Relaxed structures: I41/a CaZnF4(001) on Pnma GeSe(001)

3 cells of CaZnF4(001) on 2 of GeSe(001), with [110] along [010]; the film is strained by +2.2% and −1.9% in the plane and +0.0% along its normal. The learned potential PET-MAD placed the film on the substrate, for up to three pairs of terminations. DFT then relaxed up to 6 Å on each side of the interface, with the rest of the substrate held and the rest of the film rigid, and the same atoms of each slab alone.

The strained slab of I41/a CaZnF4(001) alone (21 Ca, 84 F and 21 Zn atoms), relaxed in r2SCAN+rVV10:
126
Lattice="-7.5709 0 0 -3.7854 -10.9043 0 0 0 32" pbc="T T F"
F -6.527 -9.945 6.875
F -10.548 -9.632 6.875
F -2.741 -6.31 6.875
F -6.761 -5.998 6.875
F -6.526 -2.675 6.875
F -2.977 -2.363 6.875
Zn -2.857 -7.971 7.765
Zn -6.642 -4.336 7.765
Zn -2.857 -0.702 7.765
Ca -6.642 -7.971 7.867
Ca -2.856 -4.336 7.867
Ca -6.641 -0.702 7.867
F -8.739 -8.207 8.723
F -4.544 -7.737 8.725
F -4.954 -4.572 8.723
F -8.329 -4.102 8.725
F -1.169 -0.938 8.723
F -4.544 -0.467 8.725
F -10.629 -10.073 9.607
F -6.439 -9.505 9.606
F -6.844 -6.438 9.607
F -2.653 -5.871 9.606
F -3.058 -2.803 9.607
F -6.439 -2.236 9.606
Ca -8.533 -9.788 10.544
Zn -4.748 -9.787 10.484
Zn -8.534 -6.152 10.484
Ca -4.748 -6.153 10.544
Zn -4.748 -2.518 10.484
Ca -0.963 -2.518 10.544
F -4.414 -8.199 11.515
F -8.864 -7.742 11.514
F -8.2 -4.564 11.515
F -5.079 -4.107 11.514
F -4.414 -0.929 11.515
F -1.293 -0.472 11.514
F -10.115 -10.031 12.288
F -6.948 -9.544 12.287
F -6.33 -6.396 12.288
F -3.163 -5.91 12.287
F -2.544 -2.761 12.288
F -6.948 -2.275 12.287
Ca -2.853 -7.97 13.264
Ca -6.639 -4.335 13.264
Ca -2.853 -0.7 13.264
Zn -6.64 -7.97 13.358
Zn -2.854 -4.335 13.358
Zn -6.64 -0.701 13.358
F -4.961 -8.218 14.288
F -8.319 -7.72 14.289
F -8.746 -4.583 14.288
F -4.534 -4.085 14.289
F -4.961 -0.948 14.288
F -0.749 -0.451 14.289
F -6.853 -10.036 15.007
F -10.211 -9.534 15.006
F -3.067 -6.402 15.007
F -6.426 -5.899 15.006
F -6.853 -2.767 15.007
F -2.64 -2.264 15.006
Zn -8.533 -9.789 15.935
Zn -4.747 -6.154 15.935
Zn -0.962 -2.519 15.935
Ca -4.746 -9.787 16.028
Ca -8.532 -6.152 16.028
Ca -4.746 -2.518 16.028
F -8.222 -8.214 17.006
F -5.057 -7.727 17.006
F -4.436 -4.58 17.006
F -8.842 -4.092 17.006
F -0.651 -0.945 17.006
F -5.057 -0.458 17.006
F -6.33 -10.031 17.747
F -10.734 -9.544 17.746
F -2.544 -6.396 17.747
F -6.948 -5.91 17.746
F -6.33 -2.761 17.747
F -3.163 -2.275 17.746
Ca -6.639 -7.97 18.724
Ca -2.853 -4.335 18.724
Ca -6.639 -0.7 18.724
Zn -2.854 -7.97 18.818
Zn -6.64 -4.335 18.818
Zn -2.854 -0.701 18.818
F -8.746 -8.218 19.748
F -4.534 -7.72 19.748
F -4.961 -4.583 19.748
F -8.319 -4.085 19.748
F -1.175 -0.948 19.748
F -4.534 -0.451 19.748
F -10.614 -10.053 20.489
F -6.45 -9.518 20.488
F -6.828 -6.418 20.489
F -2.665 -5.883 20.488
F -3.043 -2.783 20.489
F -6.45 -2.249 20.488
Zn -4.748 -9.786 21.356
Zn -8.533 -6.151 21.356
Zn -4.748 -2.517 21.356
Ca -8.533 -9.786 21.53
Ca -4.747 -6.151 21.53
Ca -0.962 -2.516 21.53
F -4.368 -8.221 22.404
F -8.904 -7.717 22.406
F -8.154 -4.586 22.404
F -5.119 -4.082 22.406
F -4.368 -0.952 22.404
F -1.333 -0.448 22.406
F -10.085 -10.026 23.327
F -6.977 -9.543 23.324
F -6.299 -6.392 23.327
F -3.192 -5.908 23.324
F -2.514 -2.757 23.327
F -6.977 -2.273 23.324
Ca -2.854 -7.967 24.158
Ca -6.639 -4.332 24.158
Ca -2.854 -0.698 24.158
Zn -6.64 -7.968 24.416
Zn -2.854 -4.334 24.416
Zn -6.64 -0.699 24.416
F -4.9 -8.116 25.155
F -8.377 -7.819 25.152
F -8.685 -4.481 25.155
F -4.592 -4.184 25.152
F -4.9 -0.847 25.155
F -0.806 -0.549 25.152
